Relaxed structures from a DFT study of an O vacancy holding one H in amorphous In-Ga-Zn oxide (In:Ga:Zn = 2:3:1)

They can include metastable forms and reference structures, such as a clean host or a free molecule. Learned potentials proposed many of the starting structures, and made any amorphous part.

A periodic cell (Ga36HIn24O101Zn12, charge +1), relaxed in r2SCAN:
174
Lattice="13.0269 0 0 0 13.0269 0 0 0 13.0269" pbc="T T T"
O 0.698 0.564 0.021
O 9.516 1.759 0.088
O 6.621 6.613 0.126
Ga 3.618 9.573 0.189
O 3.214 7.762 0.334
Ga 9.564 8.804 0.269
O 11.266 9.653 0.386
Zn 6.543 8.658 0.548
Ga 9.991 0.106 0.636
Ga 1.627 12.011 0.632
O 3.145 12.985 0.8
O 8.64 11.959 0.878
In 4.513 3.642 1.236
O 6.123 2.259 1.317
In 9.957 3.448 1.324
O 12.054 2.948 1.37
O 2.542 3.007 1.431
Ga 12.624 4.791 1.428
O 0.593 6.391 1.401
Ga 4.745 12.285 1.395
H 6.225 11.173 1.629
O 3.895 10.553 1.754
In 12.703 1.012 1.931
Ga 6.601 6.243 1.98
O 9.444 8.199 1.979
O 0.425 11.758 1.973
O 10.876 5.193 2.199
Zn 3.849 7.343 2.174
In 12.348 9.993 2.195
O 10.794 0.346 2.29
O 5.811 7.934 2.254
Ga 7.587 11.599 2.369
O 8.195 5.595 2.511
O 8.646 2.637 2.747
O 5.416 4.967 2.664
Ga 9.766 6.567 2.838
Ga 6.671 1.514 2.935
O 0.973 8.955 2.851
O 5.214 0.158 2.969
O 2.927 5.904 3.01
Ga 1.79 3.07 3.085
O 0.516 4.384 3.188
O 7.879 0.077 3.416
O 1.077 1.377 3.372
In 1.09 6.847 3.402
O 7.537 10.043 3.375
In 2.619 10.197 3.481
O 10.76 10.301 3.47
O 3.633 8.433 3.803
Ga 9.192 9.309 3.776
Zn 5.684 9.228 3.879
In 9.72 1.211 3.976
In 7.917 4.105 4.096
Ga 4.135 5.019 4.058
O 12.195 6.584 4.075
O 6.189 2.75 4.235
O 3.22 3.4 4.275
In 11.797 4.509 4.338
O 9.579 7.605 4.399
O 11.274 2.455 4.677
O 4.669 10.81 4.74
Ga 4.827 12.65 4.737
O 1.501 11.194 4.831
O 9.796 4.859 4.909
In 1.134 0.2 5.121
O 3.299 0.512 5.211
Zn 11.503 7.893 5.171
Zn 11.137 11.157 5.159
O 7.17 5.579 5.307
O 8.531 2.336 5.546
O 1.645 7.206 5.535
Ga 3.476 7.754 5.573
O 9.025 10.138 5.638
O 9.873 12.783 5.628
Ga 3.174 2.257 5.734
O 4.349 5.916 5.653
O 6.228 0.187 5.81
O 5.353 8.352 5.806
O 12.404 12.523 5.926
Zn 9.011 6.352 6
O 12.063 9.566 6.024
In 7.942 12.045 6.002
O 1.387 2.048 6.206
In 6.585 2.213 6.25
Ga 6.206 6.722 6.322
In 10.189 3.236 6.407
O 12.168 4.395 6.63
O 3.001 9.292 6.606
In 1.038 10.067 6.554
Ga 4.745 10.099 6.654
O 10.701 7.211 6.813
O 4.521 2.733 6.916
Ga 11.107 0.161 7.039
O 2.01 4.587 7.038
O 7.758 7.531 7.036
Ga 8.015 9.286 6.986
O 6.634 10.518 6.991
Ga 0.597 3.391 7.174
Ga 1.494 6.356 7.155
O 4.366 11.681 7.578
In 4.043 4.871 7.676
O 10.917 1.8 7.773
O 9.43 4.725 7.756
In 11.044 8.97 7.882
O 1.283 11.682 7.917
O 5.854 5.87 7.961
O 3.114 6.811 7.972
O 8.081 12.677 8.083
O 7.074 2.848 8.197
In 11.28 5.784 8.193
O 0.22 6.738 8.385
O 9.153 9.64 8.428
O 11.164 11.887 8.441
Zn 6.086 11.89 8.544
O 12.939 9.518 8.604
Ga 2.964 12.11 8.618
O 2.864 0.983 8.695
Ga 4.48 1.943 8.718
O 0.403 2.923 8.936
Ga 8.194 4.121 8.957
O 4.819 9.174 8.967
Ga 12.879 11.549 9.122
O 5.606 0.671 9.268
Ga 3.609 7.885 9.349
O 4.135 3.62 9.373
In 9.241 11.514 9.437
Zn 11.102 2.625 9.51
In 7.607 1.213 9.55
Ga 1.419 1.56 9.644
Ga 6.377 6.552 9.58
O 10.801 7.508 9.566
Ga 0.339 8.037 9.702
O 0.237 0.189 10.035
O 9.152 2.781 9.954
O 11.489 4.726 9.973
O 7.575 5.306 10.225
O 7.202 8.067 10.237
O 2.105 8.597 10.229
O 6.818 10.979 10.212
Zn 9.143 8.427 10.26
O 2.936 11.556 10.332
O 4.678 6.731 10.416
Ga 5.919 9.411 10.414
O 9.994 10.176 10.923
Ga 1.81 10.328 10.921
O 13.001 10.754 10.882
O 8.652 12.911 10.886
In 0.169 3.914 11.021
O 1.788 5.322 11.071
O 1.816 2.473 11.229
In 3.43 4.024 11.243
O 11.827 2.276 11.262
O 7.052 2.207 11.436
In 11.22 6.339 11.395
O 12.921 7.64 11.43
Ga 12.465 0.649 11.661
Ga 8.778 2.76 11.781
Ga 11.446 10.662 11.891
Zn 8.098 5.894 12.094
O 9.538 7.338 12.107
In 7.515 11.611 12.122
O 5.158 9.338 12.2
Zn 4.781 6.777 12.344
O 4.282 2.38 12.368
O 11.267 12.463 12.425
Ga 5.88 1.522 12.622
O 9.128 4.358 12.617
O 12.392 5.065 12.592
In 1.396 6.676 12.591
O 2.008 10.389 12.764
O 4.075 5.099 12.881
O 7.965 9.623 12.851
O 5.848 12.728 12.914
Zn 2.504 1.651 12.989

A periodic cell (Ga36HIn24O101Zn12, charge +1), relaxed in HSE06:
174
Lattice="13.0269 0 0 0 13.0269 0 0 0 13.0269" pbc="T T T"
O 9.549 1.772 0.103
O 0.612 0.514 0.164
O 6.623 6.637 0.152
Ga 9.549 8.79 0.23
Ga 3.618 9.575 0.151
O 3.188 7.768 0.333
O 11.256 9.642 0.329
Ga 10.009 0.113 0.636
Zn 6.537 8.676 0.577
Ga 1.643 11.993 0.636
O 3.144 12.986 0.766
O 8.656 11.971 0.859
In 4.532 3.652 1.225
O 6.115 2.26 1.323
O 11.988 3.036 1.318
In 9.897 3.509 1.324
Ga 12.585 4.843 1.414
O 0.63 6.361 1.404
Ga 4.728 12.274 1.4
O 2.58 3.003 1.461
H 6.213 11.173 1.634
O 3.852 10.557 1.717
O 9.518 8.215 1.949
In 12.641 1.228 1.994
Ga 6.572 6.256 1.998
In 12.247 9.889 2.149
O 0.724 11.382 2.07
O 10.857 5.235 2.202
Zn 3.809 7.415 2.201
O 10.838 0.34 2.287
O 5.777 7.942 2.277
Ga 7.6 11.612 2.343
O 8.173 5.622 2.526
O 5.398 4.969 2.662
O 8.673 2.677 2.761
Ga 9.737 6.594 2.817
Ga 6.62 1.507 2.945
O 5.185 0.156 2.972
O 0.736 8.799 2.954
Ga 1.822 3.074 3.106
O 2.945 5.951 3.057
O 0.495 4.335 3.17
O 7.875 0.116 3.347
O 7.561 10.039 3.299
In 2.277 10.2 3.252
O 1.086 1.37 3.368
In 1.072 6.754 3.442
O 10.739 10.338 3.456
O 3.512 8.592 3.758
Zn 5.633 9.305 3.842
Ga 9.186 9.34 3.797
In 9.685 1.21 3.974
In 7.923 4.109 4.11
Ga 4.147 5.033 4.076
O 6.203 2.754 4.248
O 12.229 6.494 4.179
O 3.226 3.418 4.3
In 11.781 4.475 4.345
O 9.607 7.628 4.375
O 11.257 2.44 4.637
O 4.839 10.84 4.825
Ga 4.842 12.651 4.754
O 9.791 4.844 4.933
O 1.588 11.194 4.878
In 1.171 0.186 5.133
Zn 11.18 11.175 5.136
O 3.321 0.532 5.216
Zn 11.523 7.88 5.169
O 7.161 5.591 5.286
O 8.539 2.34 5.548
O 1.671 7.217 5.549
Ga 3.462 7.838 5.502
O 8.971 10.14 5.625
O 9.854 12.775 5.627
O 4.341 5.939 5.658
O 5.336 8.352 5.748
O 6.271 0.21 5.792
Ga 3.185 2.268 5.754
O 12.398 12.57 5.877
Zn 9.002 6.369 5.977
O 12.085 9.571 6.012
In 7.934 12.031 6.063
O 1.399 2.042 6.206
In 6.602 2.214 6.258
Ga 6.178 6.728 6.293
In 10.189 3.228 6.409
O 12.167 4.348 6.64
In 1.074 10.055 6.557
Ga 4.765 10.126 6.636
O 3.027 9.283 6.663
O 10.697 7.207 6.811
O 4.535 2.735 6.931
Ga 11.106 0.171 7.015
O 2.02 4.577 7.031
O 7.739 7.532 7.006
Ga 8.015 9.278 7
O 6.646 10.508 7.071
Ga 0.613 3.378 7.192
Ga 1.529 6.353 7.153
O 4.367 11.693 7.585
In 4.046 4.874 7.69
O 10.927 1.801 7.764
O 9.457 4.698 7.778
O 5.846 5.88 7.945
In 11.075 8.954 7.861
O 1.269 11.698 7.897
O 3.097 6.757 8.053
O 8.099 12.678 8.105
O 7.106 2.835 8.197
In 11.295 5.77 8.168
O 0.222 6.735 8.352
O 9.2 9.649 8.398
O 11.18 11.92 8.435
O 12.956 9.512 8.579
Zn 6.06 11.868 8.6
Ga 2.954 12.125 8.595
O 2.862 0.995 8.714
Ga 4.479 1.944 8.725
O 0.434 2.916 8.956
Ga 8.214 4.106 8.969
O 4.83 9.179 8.998
Ga 12.884 11.568 9.113
O 5.617 0.682 9.264
O 4.123 3.616 9.383
Ga 3.628 7.89 9.351
In 9.263 11.518 9.424
Zn 11.102 2.625 9.515
O 10.821 7.505 9.541
In 7.61 1.204 9.556
Ga 6.381 6.546 9.562
Ga 1.425 1.554 9.684
Ga 0.364 8.029 9.668
O 9.154 2.768 9.979
O 11.51 4.732 9.96
O 0.266 0.174 10.09
O 7.57 5.298 10.212
O 7.225 8.057 10.205
Zn 9.159 8.425 10.219
O 2.112 8.602 10.203
O 6.808 10.968 10.248
O 2.912 11.564 10.297
O 4.707 6.75 10.422
Ga 5.94 9.385 10.429
O 12.99 10.736 10.848
O 9.985 10.176 10.9
Ga 1.806 10.326 10.881
O 8.654 12.896 10.872
In 0.158 3.915 11.039
O 1.785 5.282 11.125
O 11.858 2.263 11.262
O 1.798 2.448 11.284
In 3.428 4.003 11.253
In 11.239 6.365 11.351
O 12.949 7.632 11.398
O 7.057 2.164 11.451
Ga 12.478 0.643 11.702
Ga 8.766 2.736 11.798
Ga 11.438 10.666 11.849
Zn 8.08 5.905 12.082
O 9.546 7.328 12.074
In 7.523 11.62 12.12
O 5.164 9.301 12.203
Zn 4.784 6.781 12.349
O 4.287 2.378 12.373
O 11.259 12.451 12.41
Ga 5.872 1.508 12.635
O 9.053 4.343 12.631
O 12.366 5.104 12.576
In 1.388 6.678 12.589
O 2.029 10.401 12.705
O 4.118 5.081 12.858
O 7.96 9.631 12.857
O 5.853 12.72 12.932
Zn 2.513 1.652 13.022

A periodic cell (Ga36In24O102Zn12), relaxed in r2SCAN:
174
Lattice="13.0269 0 0 0 13.0269 0 0 0 13.0269" pbc="T T T"
O 0.677 0.518 0.133
O 9.53 1.755 0.107
O 6.584 6.47 0.138
Ga 9.523 8.778 0.246
Ga 3.54 9.575 0.194
O 3.127 7.798 0.429
O 11.249 9.623 0.351
Ga 10.026 0.092 0.62
Ga 1.715 11.991 0.667
O 3.212 13.012 0.668
Zn 6.464 9.078 0.814
O 8.76 11.866 0.884
In 4.477 3.789 1.214
O 6.121 2.411 1.328
In 9.956 3.483 1.324
Ga 4.801 12.261 1.306
O 12.041 2.979 1.379
Ga 12.642 4.794 1.446
O 0.632 6.352 1.432
O 6.205 10.993 1.359
O 2.564 2.994 1.458
O 3.628 10.629 1.718
In 12.706 1.11 1.982
Ga 6.609 6.295 1.971
O 9.501 8.228 1.984
O 0.666 11.51 2.091
O 10.894 5.222 2.212
Zn 3.822 7.403 2.234
In 12.238 9.951 2.159
O 10.847 0.322 2.282
O 5.793 7.964 2.3
Ga 7.649 11.587 2.358
O 8.197 5.637 2.534
O 5.422 5.018 2.687
O 8.69 2.68 2.751
Ga 9.773 6.592 2.835
O 5.217 0.162 2.914
Ga 6.617 1.535 2.893
O 0.716 8.834 2.975
Ga 1.832 3.045 3.118
O 2.949 5.934 3.083
O 0.532 4.336 3.215
O 7.879 0.138 3.3
In 2.274 10.206 3.296
O 1.119 1.34 3.398
O 7.583 10.075 3.421
In 1.077 6.778 3.458
O 10.726 10.358 3.488
O 3.511 8.572 3.79
Ga 9.204 9.326 3.85
Zn 5.66 9.312 3.859
In 9.697 1.191 3.962
In 7.917 4.112 4.089
Ga 4.169 5.022 4.092
O 6.196 2.752 4.237
O 12.222 6.499 4.192
O 3.25 3.4 4.304
In 11.789 4.458 4.348
O 9.612 7.606 4.411
O 11.276 2.414 4.659
Ga 4.875 12.654 4.688
O 4.835 10.838 4.814
O 9.795 4.835 4.929
O 1.573 11.16 4.935
In 1.172 0.155 5.17
O 3.342 0.498 5.203
Zn 11.527 7.868 5.208
Zn 11.18 11.152 5.176
O 7.156 5.534 5.345
O 8.546 2.32 5.54
Ga 3.478 7.829 5.532
O 1.649 7.266 5.59
O 9.842 12.76 5.636
Ga 3.205 2.234 5.746
O 4.34 5.939 5.677
O 9.033 10.105 5.706
O 6.276 0.188 5.781
O 5.365 8.346 5.755
O 12.387 12.546 5.91
Zn 9.015 6.325 6.017
O 12.072 9.552 6.044
In 7.934 11.997 6.092
O 1.419 2.02 6.22
In 6.61 2.204 6.248
Ga 6.191 6.718 6.32
In 10.194 3.209 6.415
In 1.078 9.975 6.598
Ga 4.782 10.135 6.628
O 12.164 4.34 6.651
O 3.068 9.276 6.699
O 10.693 7.2 6.844
O 4.548 2.713 6.927
Ga 11.082 0.133 7.042
O 2.013 4.575 7.006
O 7.756 7.496 7.032
Ga 8.022 9.245 7.045
O 6.649 10.481 7.094
Ga 0.615 3.368 7.181
Ga 1.52 6.351 7.177
O 4.396 11.679 7.618
In 4.05 4.857 7.668
O 10.937 1.774 7.771
O 9.44 4.703 7.762
In 11.057 8.958 7.914
O 1.275 11.677 7.898
O 5.852 5.862 7.968
O 3.105 6.748 8.059
O 8.087 12.648 8.148
O 7.097 2.811 8.208
In 11.287 5.759 8.208
O 0.222 6.697 8.391
O 9.16 9.604 8.474
O 11.158 11.868 8.454
O 12.983 9.465 8.598
Ga 2.959 12.101 8.602
O 2.882 0.976 8.691
Ga 4.504 1.93 8.735
Zn 6.058 11.836 8.669
O 0.428 2.893 8.944
Ga 8.219 4.082 8.968
O 4.848 9.111 9.081
Ga 12.882 11.555 9.113
O 5.615 0.662 9.323
O 4.133 3.609 9.363
Ga 3.632 7.828 9.411
Zn 11.16 2.587 9.508
In 9.217 11.48 9.512
In 7.616 1.194 9.6
Ga 6.369 6.491 9.608
O 10.832 7.476 9.589
Ga 1.458 1.548 9.673
Ga 0.349 7.98 9.729
O 9.213 2.741 9.935
O 11.503 4.691 9.985
O 0.282 0.172 10.067
O 7.594 5.26 10.231
O 2.112 8.56 10.245
O 7.219 7.995 10.252
Zn 9.153 8.375 10.288
O 6.806 10.944 10.305
O 2.93 11.543 10.309
O 4.669 6.604 10.468
Ga 5.962 9.343 10.511
O 12.993 10.727 10.838
O 10.034 10.122 10.904
Ga 1.805 10.306 10.877
In 0.189 3.89 11.028
O 1.752 5.337 10.99
O 8.626 12.889 10.952
In 3.461 4.165 11.204
O 11.86 2.239 11.282
O 1.85 2.464 11.255
O 7.11 2.336 11.415
In 11.24 6.299 11.424
O 12.947 7.594 11.464
Ga 12.519 0.622 11.702
Ga 8.868 2.767 11.763
Ga 11.461 10.639 11.871
Zn 8.083 5.871 12.116
O 9.552 7.288 12.118
O 5.085 9.191 12.236
In 7.436 11.628 12.241
O 4.331 2.582 12.36
Zn 4.812 6.883 12.416
O 11.293 12.436 12.41
Ga 5.928 1.704 12.619
O 9.233 4.377 12.578
O 12.437 5.037 12.608
In 1.459 6.611 12.618
O 7.945 9.539 12.742
O 1.956 10.393 12.703
O 5.87 12.94 12.838
O 3.834 5.268 12.932
Zn 2.583 1.685 12.97

A periodic cell (Ga36HIn24O101Zn12, charge -1), relaxed in r2SCAN:
174
Lattice="13.0269 0 0 0 13.0269 0 0 0 13.0269" pbc="T T T"
O 0.741 0.598 0.034
O 9.503 1.707 0.081
O 6.494 6.311 0.071
Ga 9.422 8.819 0.24
O 3.177 7.834 0.375
O 11.181 9.642 0.449
Ga 9.932 0.036 0.656
O 3.26 0.244 0.702
Ga 2.014 11.916 0.918
Zn 6.241 9.321 1.007
O 8.444 12.072 0.983
In 4.362 3.885 1.058
O 5.995 2.517 1.166
In 9.958 3.381 1.315
O 0.561 6.354 1.345
O 12.034 2.907 1.436
O 2.446 3.115 1.357
Ga 12.598 4.761 1.414
Ga 4.776 12.442 1.378
H 6.106 11.066 1.584
In 12.733 0.919 1.855
Ga 6.608 6.24 1.911
O 9.352 8.193 1.95
O 0.457 11.762 1.919
O 3.466 11.2 2.046
Zn 3.871 7.419 2.134
O 10.839 5.154 2.207
In 12.373 10.009 2.206
O 10.801 0.311 2.275
O 5.871 7.874 2.368
O 8.196 5.532 2.466
Ga 7.386 11.787 2.549
O 5.366 4.981 2.587
O 5.945 0.126 2.668
Ga 6.658 1.84 2.736
O 8.527 2.485 2.712
Ga 9.732 6.567 2.792
Ga 1.754 3.063 3.033
O 2.926 5.956 2.982
O 0.957 8.979 2.978
O 0.503 4.393 3.193
O 1.076 1.361 3.339
O 7.445 10.018 3.299
In 1.066 6.851 3.351
O 10.787 10.241 3.521
Ga 9.136 9.332 3.717
In 2.671 10.224 3.657
O 3.672 8.441 3.803
O 8.226 12.703 3.898
In 9.757 1.098 4.022
Ga 4.126 5.013 3.991
O 12.167 6.596 4.039
Zn 5.716 9.179 4.003
In 7.964 4.101 4.097
O 6.176 2.84 4.218
O 3.205 3.387 4.205
In 11.79 4.517 4.324
O 9.562 7.613 4.353
O 11.25 2.435 4.641
O 9.802 4.832 4.915
O 4.679 10.727 4.881
O 1.504 11.222 4.949
In 1.103 0.219 5.099
Zn 11.476 7.923 5.125
O 3.309 0.499 5.188
O 7.205 5.633 5.207
Zn 11.118 11.144 5.213
O 8.534 2.326 5.516
O 1.642 7.103 5.518
Ga 3.442 7.685 5.523
O 4.341 5.856 5.621
O 8.986 10.096 5.609
Ga 4.633 12.373 5.639
Ga 3.182 2.266 5.666
O 5.339 8.252 5.831
O 9.992 12.745 5.809
Zn 9.026 6.378 5.944
In 8.003 12.042 5.93
O 6.214 0.17 6.034
O 12.482 12.479 6.042
O 12.039 9.547 6.07
O 1.397 2.069 6.152
In 6.586 2.205 6.206
Ga 6.236 6.666 6.306
In 10.209 3.182 6.398
O 12.163 4.369 6.598
O 2.937 9.215 6.569
In 1 10.061 6.609
O 10.709 7.166 6.783
O 4.526 2.693 6.859
Ga 4.753 9.796 6.898
O 7.773 7.517 7.012
Ga 8.03 9.276 6.993
O 6.619 10.478 7.043
O 2 4.583 7.064
Ga 11.194 0.114 7.17
Ga 0.599 3.384 7.152
Ga 1.514 6.367 7.198
O 4.295 11.658 7.44
In 4.043 4.879 7.642
O 9.445 4.657 7.742
O 10.946 1.79 7.789
O 5.945 5.712 7.88
In 11.05 8.885 7.909
O 3.12 6.791 8.043
O 1.286 11.613 8.005
O 8.13 12.609 8.107
O 7.095 2.777 8.175
In 11.273 5.739 8.184
O 0.18 6.769 8.359
O 9.174 9.613 8.437
Zn 6.177 11.884 8.472
O 11.206 11.89 8.596
Ga 2.955 12.099 8.631
O 2.851 0.957 8.667
Ga 4.48 1.909 8.662
O 4.878 8.987 8.655
O 12.884 9.498 8.683
O 0.362 2.869 8.887
Ga 8.229 4.031 8.944
O 5.585 0.606 9.201
Ga 12.913 11.466 9.241
O 4.129 3.576 9.28
In 7.603 1.148 9.539
Zn 11.117 2.59 9.524
Ga 6.389 6.376 9.537
Ga 3.667 7.824 9.514
In 9.269 11.458 9.498
Ga 1.401 1.552 9.629
O 10.757 7.431 9.567
Ga 0.36 7.998 9.75
O 9.165 2.693 9.953
O 11.46 4.692 9.967
O 0.314 0.131 10.095
O 7.193 7.956 10.071
O 7.632 5.211 10.215
O 2.086 8.594 10.184
Ga 5.947 9.324 10.171
O 6.767 10.926 10.192
O 4.659 6.333 10.286
Zn 9.117 8.34 10.25
O 3.097 11.425 10.266
O 1.643 5.378 10.923
O 8.605 12.841 10.918
In 0.123 3.896 11.029
O 10.008 10.09 10.977
Ga 1.937 10.298 11.018
O 0.058 10.702 11.002
O 1.816 2.544 11.143
In 3.393 4.226 11.055
O 11.844 2.203 11.257
O 4.571 8.761 11.279
O 7.034 2.186 11.374
In 11.221 6.333 11.426
O 12.934 7.589 11.474
Ga 12.509 0.592 11.717
Ga 8.756 2.707 11.775
Ga 11.477 10.604 11.944
Zn 8.065 5.822 12.123
O 9.48 7.314 12.105
O 4.251 2.627 12.233
In 7.413 11.616 12.161
Zn 4.823 6.882 12.252
O 11.238 12.418 12.441
Ga 5.765 1.633 12.54
O 9.116 4.291 12.626
O 12.251 4.949 12.604
In 1.567 6.64 12.61
O 3.677 5.344 12.791
O 2.326 10.432 12.792
O 5.793 12.827 12.801
Zn 2.431 1.77 12.889
O 7.785 9.612 12.869
Ga 4.009 9.51 13.025

A periodic cell (Ga36HIn24O101Zn12, charge -1), relaxed in HSE06:
174
Lattice="13.0269 0 0 0 13.0269 0 0 0 13.0269" pbc="T T T"
O 0.7 0.655 0.051
O 9.506 1.705 0.086
O 6.52 6.349 0.079
Ga 9.431 8.811 0.239
O 3.187 7.776 0.34
O 11.184 9.647 0.439
Ga 9.934 0.041 0.668
O 3.255 0.174 0.679
Zn 6.257 9.291 1.003
Ga 2.038 11.847 0.951
O 8.445 12.079 0.979
In 4.374 3.84 1.059
O 6.005 2.5 1.16
In 9.942 3.383 1.319
O 0.557 6.345 1.345
O 12.002 2.921 1.439
O 2.479 3.074 1.386
Ga 12.566 4.771 1.416
Ga 4.785 12.407 1.377
H 6.092 11.064 1.584
In 12.723 0.939 1.859
Ga 6.59 6.225 1.915
O 9.359 8.19 1.945
O 0.449 11.748 1.881
Zn 3.873 7.425 2.13
O 3.466 11.186 2.09
O 10.818 5.164 2.212
In 12.369 10.014 2.196
O 10.806 0.32 2.283
O 5.871 7.861 2.385
O 8.172 5.533 2.493
Ga 7.399 11.798 2.545
O 5.333 4.978 2.578
O 5.957 0.126 2.651
Ga 6.664 1.839 2.738
O 8.529 2.493 2.718
Ga 9.705 6.567 2.788
Ga 1.748 3.059 3.04
O 2.91 5.981 2.995
O 0.94 8.981 2.975
O 0.485 4.374 3.178
O 1.053 1.363 3.349
In 1.058 6.86 3.346
O 7.454 10.027 3.279
O 10.798 10.235 3.518
Ga 9.139 9.342 3.713
In 2.655 10.214 3.683
O 3.666 8.454 3.801
O 8.23 12.716 3.9
In 9.753 1.108 4.027
Ga 4.101 5.024 3.99
Zn 5.712 9.189 4
In 7.972 4.097 4.114
O 12.192 6.579 4.066
O 6.195 2.832 4.223
O 3.192 3.396 4.216
In 11.79 4.518 4.328
O 9.572 7.623 4.341
O 11.23 2.449 4.64
O 9.807 4.834 4.921
O 4.681 10.73 4.914
O 1.499 11.234 4.953
In 1.112 0.231 5.106
Zn 11.478 7.917 5.127
O 3.314 0.507 5.203
O 7.211 5.616 5.229
Zn 11.126 11.146 5.213
O 8.535 2.337 5.521
O 1.655 7.094 5.516
Ga 3.443 7.687 5.516
O 4.338 5.859 5.618
O 8.97 10.11 5.593
Ga 3.188 2.274 5.674
Ga 4.635 12.38 5.659
O 5.331 8.25 5.825
O 9.993 12.745 5.808
Zn 9.025 6.393 5.933
In 8.007 12.053 5.929
O 6.221 0.176 6.027
O 12.483 12.506 6.028
O 12.051 9.55 6.077
O 1.407 2.076 6.156
In 6.591 2.203 6.211
Ga 6.234 6.669 6.297
In 10.21 3.189 6.395
O 12.173 4.366 6.598
O 2.925 9.223 6.553
In 1.001 10.081 6.614
O 10.712 7.168 6.789
O 4.531 2.696 6.867
Ga 4.747 9.805 6.881
O 7.767 7.538 6.985
Ga 8.03 9.292 6.988
O 6.62 10.488 7.039
O 2.009 4.587 7.084
Ga 11.197 0.127 7.16
Ga 0.609 3.388 7.159
Ga 1.524 6.371 7.194
O 4.288 11.666 7.451
In 4.044 4.896 7.662
O 10.942 1.799 7.777
O 9.475 4.64 7.764
O 5.938 5.727 7.873
In 11.057 8.878 7.905
O 3.118 6.796 8.05
O 1.281 11.614 8.014
O 8.132 12.612 8.107
O 7.119 2.777 8.168
In 11.287 5.741 8.176
O 0.188 6.778 8.349
O 9.196 9.632 8.411
Zn 6.181 11.883 8.479
O 4.872 9.004 8.64
O 11.213 11.918 8.595
Ga 2.949 12.107 8.64
O 2.845 0.962 8.687
Ga 4.468 1.916 8.663
O 12.871 9.507 8.683
O 0.364 2.865 8.886
Ga 8.24 4.028 8.95
O 5.592 0.625 9.18
Ga 12.909 11.474 9.249
O 4.12 3.582 9.288
In 7.6 1.149 9.534
Zn 11.108 2.608 9.512
Ga 6.398 6.387 9.523
Ga 3.676 7.84 9.509
In 9.285 11.472 9.48
Ga 1.387 1.551 9.64
O 10.767 7.438 9.558
Ga 0.368 8.012 9.734
O 9.157 2.692 9.969
O 11.483 4.715 9.963
O 7.203 7.97 10.041
O 0.306 0.133 10.113
O 7.635 5.22 10.202
Zn 9.129 8.357 10.245
O 2.087 8.61 10.164
Ga 5.947 9.324 10.151
O 6.755 10.925 10.2
O 4.677 6.359 10.267
O 3.066 11.444 10.276
O 8.595 12.83 10.896
In 0.108 3.893 11.049
O 1.646 5.343 10.982
O 10.019 10.11 10.954
Ga 1.933 10.297 11.024
O 0.054 10.7 11.002
In 3.371 4.161 11.077
O 11.838 2.212 11.238
O 1.798 2.537 11.154
O 4.569 8.768 11.251
O 7.03 2.16 11.377
In 11.24 6.352 11.406
O 12.954 7.582 11.455
Ga 12.496 0.61 11.725
Ga 8.741 2.693 11.786
Ga 11.471 10.619 11.941
Zn 8.073 5.823 12.118
O 9.502 7.317 12.095
O 4.237 2.562 12.238
Zn 4.832 6.838 12.232
In 7.425 11.614 12.152
O 11.232 12.427 12.443
Ga 5.764 1.601 12.54
O 12.227 4.964 12.603
In 1.546 6.639 12.613
O 9.072 4.27 12.65
O 3.746 5.276 12.772
O 2.333 10.387 12.796
O 5.803 12.802 12.802
Zn 2.426 1.729 12.909
O 7.808 9.625 12.875
Ga 4.018 9.464 12.996
